Relaxed structures from a DFT study of AlMe3 adsorbed on Ge(100)-(2×1), with one Cl on each dimer atom

They can include metastable forms and reference structures, such as a clean host or a free molecule. Learned potentials proposed many of the starting structures, and made any amorphous part.

A slab (AlC3Cl8Ge56H25), relaxed in r2SCAN+rVV10 with the first 32 atoms held:
93
Lattice="11.3135 0 0 0 11.3135 0 0 0 32" pbc="T T F"
H 3.676 0.848 5.005
H 9.331 0.846 5
H 4.809 1.98 5.005
H 10.467 1.982 5
H 0.846 3.675 5
H 6.505 3.676 5.005
H 1.982 4.811 5
H 7.637 4.809 5.005
H 3.675 6.503 5
H 9.333 6.505 5.005
H 4.811 7.639 5
H 10.465 7.637 5.005
H 0.848 9.333 5.005
H 6.503 9.331 5
H 1.98 10.465 5.005
H 7.639 10.467 5
Ge 2.828 0 5.937
Ge 8.485 0 5.937
Ge 0 2.828 5.937
Ge 5.657 2.828 5.937
Ge 2.828 5.657 5.937
Ge 8.485 5.657 5.937
Ge 0 8.485 5.937
Ge 5.657 8.485 5.937
Ge 1.414 1.414 7.351
Ge 7.071 1.414 7.351
Ge 4.243 4.243 7.351
Ge 9.899 4.243 7.351
Ge 1.414 7.071 7.351
Ge 7.071 7.071 7.351
Ge 4.243 9.899 7.351
Ge 9.899 9.899 7.351
Ge 11.294 0.019 8.759
Ge 2.808 2.848 8.758
Ge 8.506 2.808 8.756
Ge 0.02 5.637 8.757
Ge 5.637 5.677 8.758
Ge 2.846 8.467 8.758
Ge 8.466 8.505 8.759
Ge 5.676 11.293 8.756
Ge 4.241 1.41 10.091
Ge 7.072 4.242 10.09
Ge 9.903 7.072 10.093
Ge 1.414 9.9 10.097
Ge 9.899 1.414 10.244
Ge 1.412 4.243 10.244
Ge 4.241 7.072 10.242
Ge 7.071 9.901 10.244
Ge 2.828 -0.001 11.472
Ge 5.659 2.823 11.459
Ge 8.49 5.654 11.462
Ge 0.001 8.486 11.472
Ge 8.486 0.001 11.7
Ge 11.311 2.828 11.701
Ge 2.824 5.661 11.695
Ge 5.653 8.488 11.696
Ge 1.476 1.351 13.013
Ge 7.003 1.477 13.011
Ge 4.301 4.173 12.992
Ge 9.835 4.31 13.014
Ge 7.14 7.011 12.995
Ge 1.351 7.136 13.017
Ge 9.962 9.836 13.014
Ge 4.178 9.962 13.017
Ge 6.179 5.132 14.228
Ge 5.132 0.523 14.27
Ge 3.351 2.309 14.264
Ge 7.965 3.345 14.27
Ge 10.792 6.181 14.272
Ge 9.004 7.963 14.267
Ge 2.306 9.008 14.276
Ge 0.522 10.792 14.269
Cl 5.516 5.785 16.2
Cl 5.651 0.017 16.292
Cl 11.311 0.003 16.286
Cl 8.486 2.818 16.285
Cl 2.844 2.851 16.279
Cl 0.002 5.658 16.287
Cl 2.825 8.498 16.298
Cl 8.455 8.484 16.278
H 8.524 5.702 17.714
H 5.862 2.777 17.976
C 8.206 5.511 18.744
Al 6.279 5.168 18.845
H 5.4 7.609 18.837
C 5.613 3.328 18.888
H 4.039 6.482 18.931
H 4.529 3.266 19.016
H 8.806 4.667 19.097
H 8.5 6.393 19.321
C 5.067 6.657 19.261
H 6.069 2.767 19.711
H 5.024 6.8 20.348

A slab (AlC3Cl8Ge56H25), relaxed in r2SCAN+rVV10 with the first 32 atoms held:
93
Lattice="11.3135 0 0 0 11.3135 0 0 0 32" pbc="T T F"
H 3.676 0.848 5.005
H 9.331 0.846 5
H 4.809 1.98 5.005
H 10.467 1.982 5
H 0.846 3.675 5
H 6.505 3.676 5.005
H 1.982 4.811 5
H 7.637 4.809 5.005
H 3.675 6.503 5
H 9.333 6.505 5.005
H 4.811 7.639 5
H 10.465 7.637 5.005
H 0.848 9.333 5.005
H 6.503 9.331 5
H 1.98 10.465 5.005
H 7.639 10.467 5
Ge 2.828 0 5.937
Ge 8.485 0 5.937
Ge 0 2.828 5.937
Ge 5.657 2.828 5.937
Ge 2.828 5.657 5.937
Ge 8.485 5.657 5.937
Ge 0 8.485 5.937
Ge 5.657 8.485 5.937
Ge 1.414 1.414 7.351
Ge 7.071 1.414 7.351
Ge 4.243 4.243 7.351
Ge 9.899 4.243 7.351
Ge 1.414 7.071 7.351
Ge 7.071 7.071 7.351
Ge 4.243 9.899 7.351
Ge 9.899 9.899 7.351
Ge 11.295 0.018 8.757
Ge 2.808 2.848 8.756
Ge 8.505 2.809 8.757
Ge 0.02 5.638 8.759
Ge 5.636 5.678 8.756
Ge 2.848 8.466 8.758
Ge 8.466 8.505 8.756
Ge 5.676 11.293 8.758
Ge 4.238 1.412 10.091
Ge 7.069 4.244 10.089
Ge 9.901 7.075 10.092
Ge 1.415 9.899 10.096
Ge 9.901 1.413 10.241
Ge 1.416 4.242 10.243
Ge 4.242 7.071 10.244
Ge 7.071 9.896 10.244
Ge 2.828 0 11.471
Ge 5.651 2.83 11.458
Ge 8.482 5.661 11.46
Ge 0 8.486 11.472
Ge 0.003 2.825 11.695
Ge 2.829 5.657 11.7
Ge 5.656 8.483 11.7
Ge 8.489 11.309 11.694
Ge 1.477 1.35 13.016
Ge 7 1.473 12.99
Ge 4.306 4.174 13.01
Ge 9.839 4.312 12.993
Ge 7.138 7.007 13.013
Ge 1.351 7.133 13.013
Ge 9.964 9.837 13.016
Ge 4.179 9.961 13.012
Ge 7.96 3.35 14.225
Ge 5.138 0.522 14.262
Ge 3.351 2.304 14.269
Ge 6.175 5.137 14.269
Ge 10.791 6.175 14.265
Ge 9.009 7.964 14.271
Ge 2.306 9.007 14.268
Ge 0.522 10.792 14.275
Cl 8.62 2.682 16.194
Cl 5.682 0.013 16.276
Cl 2.841 2.822 16.29
Cl 11.31 5.622 16.276
Cl 5.648 5.658 16.284
Cl 2.831 8.482 16.284
Cl 8.486 8.488 16.286
Cl 0.013 11.312 16.297
H 8.528 5.697 17.691
H 5.618 3.037 17.975
C 8.344 5.378 18.722
H 10.464 2.585 18.817
Al 8.017 3.449 18.828
H 9.347 1.218 18.922
C 6.18 2.771 18.875
H 6.126 1.685 18.983
H 7.498 5.971 19.08
C 9.515 2.249 19.246
H 9.227 5.679 19.294
H 5.627 3.207 19.715
H 9.662 2.214 20.332

A slab (AlC3Cl8Ge56H25), relaxed in r2SCAN+rVV10 with the first 32 atoms held:
93
Lattice="11.3135 0 0 0 11.3135 0 0 0 32" pbc="T T F"
H 3.676 0.848 5.005
H 9.331 0.846 5
H 4.809 1.98 5.005
H 10.467 1.982 5
H 0.846 3.675 5
H 6.505 3.676 5.005
H 1.982 4.811 5
H 7.637 4.809 5.005
H 3.675 6.503 5
H 9.333 6.505 5.005
H 4.811 7.639 5
H 10.465 7.637 5.005
H 0.848 9.333 5.005
H 6.503 9.331 5
H 1.98 10.465 5.005
H 7.639 10.467 5
Ge 2.828 0 5.937
Ge 8.485 0 5.937
Ge 0 2.828 5.937
Ge 5.657 2.828 5.937
Ge 2.828 5.657 5.937
Ge 8.485 5.657 5.937
Ge 0 8.485 5.937
Ge 5.657 8.485 5.937
Ge 1.414 1.414 7.351
Ge 7.071 1.414 7.351
Ge 4.243 4.243 7.351
Ge 9.899 4.243 7.351
Ge 1.414 7.071 7.351
Ge 7.071 7.071 7.351
Ge 4.243 9.899 7.351
Ge 9.899 9.899 7.351
Ge 11.293 0.02 8.755
Ge 2.809 2.847 8.756
Ge 8.504 2.809 8.758
Ge 0.019 5.637 8.757
Ge 5.639 5.676 8.757
Ge 2.848 8.465 8.758
Ge 8.465 8.505 8.757
Ge 5.676 11.294 8.758
Ge 4.242 1.413 10.093
Ge 7.071 4.243 10.095
Ge 9.899 7.072 10.092
Ge 1.416 9.904 10.089
Ge 9.899 1.412 10.242
Ge 1.413 4.241 10.241
Ge 4.245 7.07 10.242
Ge 7.07 9.898 10.243
Ge 2.829 -0.001 11.468
Ge 5.654 2.828 11.467
Ge 8.486 5.66 11.47
Ge 11.312 8.493 11.46
Ge 0.003 2.822 11.695
Ge 2.83 5.654 11.692
Ge 5.657 8.484 11.7
Ge 8.484 11.311 11.698
Ge 1.478 1.346 13.011
Ge 7.002 1.472 13.005
Ge 4.301 4.177 13.01
Ge 9.829 4.291 13.005
Ge 7.132 7.005 13.016
Ge 1.351 7.138 12.99
Ge 9.964 9.836 13.012
Ge 4.175 9.957 13.012
Ge 10.791 6.176 14.228
Ge 5.131 0.518 14.264
Ge 3.348 2.304 14.268
Ge 7.953 3.345 14.259
Ge 6.172 5.131 14.265
Ge 9.009 7.961 14.268
Ge 2.3 9.001 14.267
Ge 0.521 10.79 14.269
Cl 0.161 5.698 16.236
Cl 0.007 0.015 16.284
Cl 2.826 2.818 16.289
Cl 8.508 2.826 16.268
Cl 5.646 5.647 16.283
Cl 2.821 8.479 16.285
Cl 8.527 8.466 16.3
Cl 5.667 11.312 16.279
H 0.05 2.774 17.655
H 8.388 5.671 17.774
C 11.016 2.967 18.675
C 8.671 5.443 18.807
H 10.185 2.28 18.858
Al 10.536 4.855 18.905
H 1.609 5.847 19.098
H 7.969 4.678 19.152
H 0.408 7.14 19.183
H 0.525 2.677 19.337
H 8.488 6.352 19.386
C 0.617 6.108 19.476
H 0.692 6.1 20.57

A slab (AlC3Cl8Ge56H25), relaxed in r2SCAN+rVV10 with the first 32 atoms held:
93
Lattice="11.3135 0 0 0 11.3135 0 0 0 32" pbc="T T F"
H 3.676 0.848 5.005
H 9.331 0.846 5
H 4.809 1.98 5.005
H 10.467 1.982 5
H 0.846 3.675 5
H 6.505 3.676 5.005
H 1.982 4.811 5
H 7.637 4.809 5.005
H 3.675 6.503 5
H 9.333 6.505 5.005
H 4.811 7.639 5
H 10.465 7.637 5.005
H 0.848 9.333 5.005
H 6.503 9.331 5
H 1.98 10.465 5.005
H 7.639 10.467 5
Ge 2.828 0 5.937
Ge 8.485 0 5.937
Ge 0 2.828 5.937
Ge 5.657 2.828 5.937
Ge 2.828 5.657 5.937
Ge 8.485 5.657 5.937
Ge 0 8.485 5.937
Ge 5.657 8.485 5.937
Ge 1.414 1.414 7.351
Ge 7.071 1.414 7.351
Ge 4.243 4.243 7.351
Ge 9.899 4.243 7.351
Ge 1.414 7.071 7.351
Ge 7.071 7.071 7.351
Ge 4.243 9.899 7.351
Ge 9.899 9.899 7.351
Ge 11.294 0.019 8.758
Ge 2.809 2.848 8.758
Ge 8.506 2.809 8.757
Ge 0.018 5.638 8.757
Ge 5.638 5.676 8.758
Ge 2.847 8.467 8.757
Ge 8.466 8.504 8.759
Ge 5.677 11.293 8.755
Ge 4.241 1.409 10.09
Ge 7.071 4.24 10.092
Ge 9.9 7.07 10.096
Ge 1.414 9.899 10.095
Ge 9.9 1.415 10.244
Ge 1.412 4.243 10.242
Ge 4.243 7.072 10.241
Ge 7.072 9.902 10.243
Ge 2.828 0.001 11.47
Ge 5.659 2.819 11.46
Ge 8.485 5.654 11.468
Ge 0.003 8.484 11.47
Ge 8.486 0.003 11.699
Ge 0 2.829 11.7
Ge 2.826 5.659 11.692
Ge 5.654 8.491 11.695
Ge 1.482 1.355 13.013
Ge 7.007 1.478 13.015
Ge 4.305 4.174 12.989
Ge 9.837 4.308 13.015
Ge 7.141 7.022 13.003
Ge 1.356 7.135 13.014
Ge 9.969 9.841 13.008
Ge 4.18 9.967 13.013
Ge 6.178 5.137 14.226
Ge 5.136 0.523 14.272
Ge 3.356 2.311 14.269
Ge 7.962 3.354 14.269
Ge 10.796 6.18 14.267
Ge 9.016 7.967 14.258
Ge 2.31 9.009 14.271
Ge 0.526 10.795 14.266
Cl 5.484 5.618 16.23
Cl 11.305 0.003 16.282
Cl 2.833 2.837 16.285
Cl 8.447 2.864 16.303
Cl 11.307 5.666 16.289
Cl 2.834 8.498 16.292
Cl 8.462 8.473 16.271
Cl 5.652 11.298 16.286
H 5.636 8.535 17.688
H 8.604 5.808 17.927
C 5.977 8.313 18.705
C 8.137 5.689 18.91
Al 6.312 6.393 18.924
H 6.857 8.937 18.885
H 3.854 5.576 18.986
H 4.951 4.199 19.131
H 8.188 4.627 19.163
C 4.802 5.243 19.416
H 5.183 8.659 19.374
H 8.78 6.227 19.614
H 4.669 5.256 20.505

A slab (AlC3Cl8Ge56H25), relaxed in r2SCAN+rVV10 with the first 32 atoms held:
93
Lattice="11.3135 0 0 0 11.3135 0 0 0 32" pbc="T T F"
H 3.676 0.848 5.005
H 9.331 0.846 5
H 4.809 1.98 5.005
H 10.467 1.982 5
H 0.846 3.675 5
H 6.505 3.676 5.005
H 1.982 4.811 5
H 7.637 4.809 5.005
H 3.675 6.503 5
H 9.333 6.505 5.005
H 4.811 7.639 5
H 10.465 7.637 5.005
H 0.848 9.333 5.005
H 6.503 9.331 5
H 1.98 10.465 5.005
H 7.639 10.467 5
Ge 2.828 0 5.937
Ge 8.485 0 5.937
Ge 0 2.828 5.937
Ge 5.657 2.828 5.937
Ge 2.828 5.657 5.937
Ge 8.485 5.657 5.937
Ge 0 8.485 5.937
Ge 5.657 8.485 5.937
Ge 1.414 1.414 7.351
Ge 7.071 1.414 7.351
Ge 4.243 4.243 7.351
Ge 9.899 4.243 7.351
Ge 1.414 7.071 7.351
Ge 7.071 7.071 7.351
Ge 4.243 9.899 7.351
Ge 9.899 9.899 7.351
Ge 11.294 0.019 8.757
Ge 2.809 2.849 8.757
Ge 8.503 2.811 8.758
Ge 0.019 5.636 8.758
Ge 5.637 5.677 8.758
Ge 2.849 8.465 8.755
Ge 8.464 8.504 8.758
Ge 5.677 11.294 8.758
Ge 4.241 1.414 10.092
Ge 7.069 4.245 10.096
Ge 9.899 7.071 10.092
Ge 1.417 9.897 10.089
Ge 9.898 1.415 10.24
Ge 1.416 4.243 10.244
Ge 4.243 7.072 10.243
Ge 7.07 9.898 10.245
Ge 5.652 2.83 11.467
Ge 8.483 5.662 11.469
Ge 0.002 8.484 11.46
Ge 2.829 11.311 11.463
Ge 0.005 2.823 11.694
Ge 2.829 5.661 11.7
Ge 5.653 8.486 11.702
Ge 8.489 11.309 11.695
Ge 1.461 1.323 13.003
Ge 7.006 1.475 13.002
Ge 4.302 4.18 13.015
Ge 9.841 4.307 13.001
Ge 7.133 7.012 13.019
Ge 1.354 7.143 13.01
Ge 9.99 9.85 13.001
Ge 4.172 9.962 13.014
Ge 3.335 2.294 14.243
Ge 7.968 3.347 14.249
Ge 9.02 7.979 14.247
Ge 5.133 0.523 14.26
Ge 6.182 5.13 14.267
Ge 10.791 6.183 14.254
Ge 2.267 9.047 14.252
Ge 0.493 10.816 14.32
H 10.55 0.663 16.182
C 0.042 11.24 16.177
Cl 5.663 0.022 16.284
Cl 2.759 2.774 16.273
Cl 8.503 2.793 16.266
Cl 5.664 5.642 16.293
Cl 11.303 5.666 16.284
Cl 2.756 8.545 16.301
Cl 8.564 8.551 16.278
H 0.933 0.326 16.662
H 11.034 10.311 16.653
H 11.055 2.63 18.169
Cl 8.565 0.108 18.77
Al 10.662 0.258 19.049
C 0.107 2.044 19.017
H 1.199 2.031 18.971
H 11.153 9.064 18.956
H 1.343 9.969 19.164
C 0.29 9.926 19.454
H 11.141 2.596 19.919
H 0.266 9.711 20.527

A slab (AlC3Cl8Ge56H25), relaxed in r2SCAN+rVV10 with the first 32 atoms held:
93
Lattice="11.3135 0 0 0 11.3135 0 0 0 32" pbc="T T F"
H 3.676 0.848 5.005
H 9.331 0.846 5
H 4.809 1.98 5.005
H 10.467 1.982 5
H 0.846 3.675 5
H 6.505 3.676 5.005
H 1.982 4.811 5
H 7.637 4.809 5.005
H 3.675 6.503 5
H 9.333 6.505 5.005
H 4.811 7.639 5
H 10.465 7.637 5.005
H 0.848 9.333 5.005
H 6.503 9.331 5
H 1.98 10.465 5.005
H 7.639 10.467 5
Ge 2.828 0 5.937
Ge 8.485 0 5.937
Ge 0 2.828 5.937
Ge 5.657 2.828 5.937
Ge 2.828 5.657 5.937
Ge 8.485 5.657 5.937
Ge 0 8.485 5.937
Ge 5.657 8.485 5.937
Ge 1.414 1.414 7.351
Ge 7.071 1.414 7.351
Ge 4.243 4.243 7.351
Ge 9.899 4.243 7.351
Ge 1.414 7.071 7.351
Ge 7.071 7.071 7.351
Ge 4.243 9.899 7.351
Ge 9.899 9.899 7.351
Ge 11.299 0.016 8.756
Ge 2.813 2.847 8.755
Ge 8.5 2.815 8.754
Ge 0.019 5.643 8.756
Ge 5.636 5.682 8.761
Ge 2.852 8.465 8.761
Ge 8.46 8.502 8.758
Ge 5.674 11.285 8.756
Ge 4.246 1.409 10.088
Ge 7.075 4.256 10.094
Ge 9.892 7.069 10.095
Ge 1.424 9.902 10.098
Ge 9.894 1.41 10.224
Ge 1.436 4.266 10.232
Ge 7.036 9.864 10.25
Ge 4.251 7.083 10.258
Ge 5.655 2.834 11.447
Ge 8.469 5.68 11.485
Ge 0.002 8.484 11.462
Ge 2.854 11.298 11.482
Ge 0.009 2.848 11.638
Ge 8.457 11.293 11.646
Ge 2.859 5.665 11.716
Ge 5.651 8.452 11.777
Ge 1.476 1.389 12.943
Ge 7.012 1.462 12.953
Ge 4.365 4.2 13.02
Ge 9.857 4.299 12.954
Ge 1.35 7.135 13.026
Ge 9.908 9.82 12.964
Ge 7.106 6.939 13.114
Ge 4.184 9.966 13.103
Ge 3.336 2.34 14.215
Ge 8.003 3.317 14.173
Ge 10.788 6.157 14.243
Ge 2.17 9.115 14.229
Ge 0.408 10.898 14.166
Ge 5.138 0.587 14.26
Ge 9.015 7.947 14.277
Ge 6.216 5.039 14.394
Cl 5.179 8.086 15.626
Cl 11.178 0.198 16.156
Cl 8.621 2.763 16.175
Cl 2.813 2.857 16.248
Cl 5.704 0.287 16.314
C 5.902 5.021 16.317
Cl 0.015 5.61 16.259
Cl 8.702 8.482 16.344
H 4.909 5.395 16.531
Cl 2.054 8.868 16.483
H 5.996 3.986 16.649
H 6.656 5.636 16.808
H 2.937 5.739 17.402
Al 4.073 8.081 17.537
C 3.379 6.375 18.173
H 4.185 10.439 18.573
H 4.119 5.78 18.717
C 4.628 9.464 18.783
H 5.713 9.599 18.772
H 2.578 6.602 18.886
H 4.344 9.184 19.801
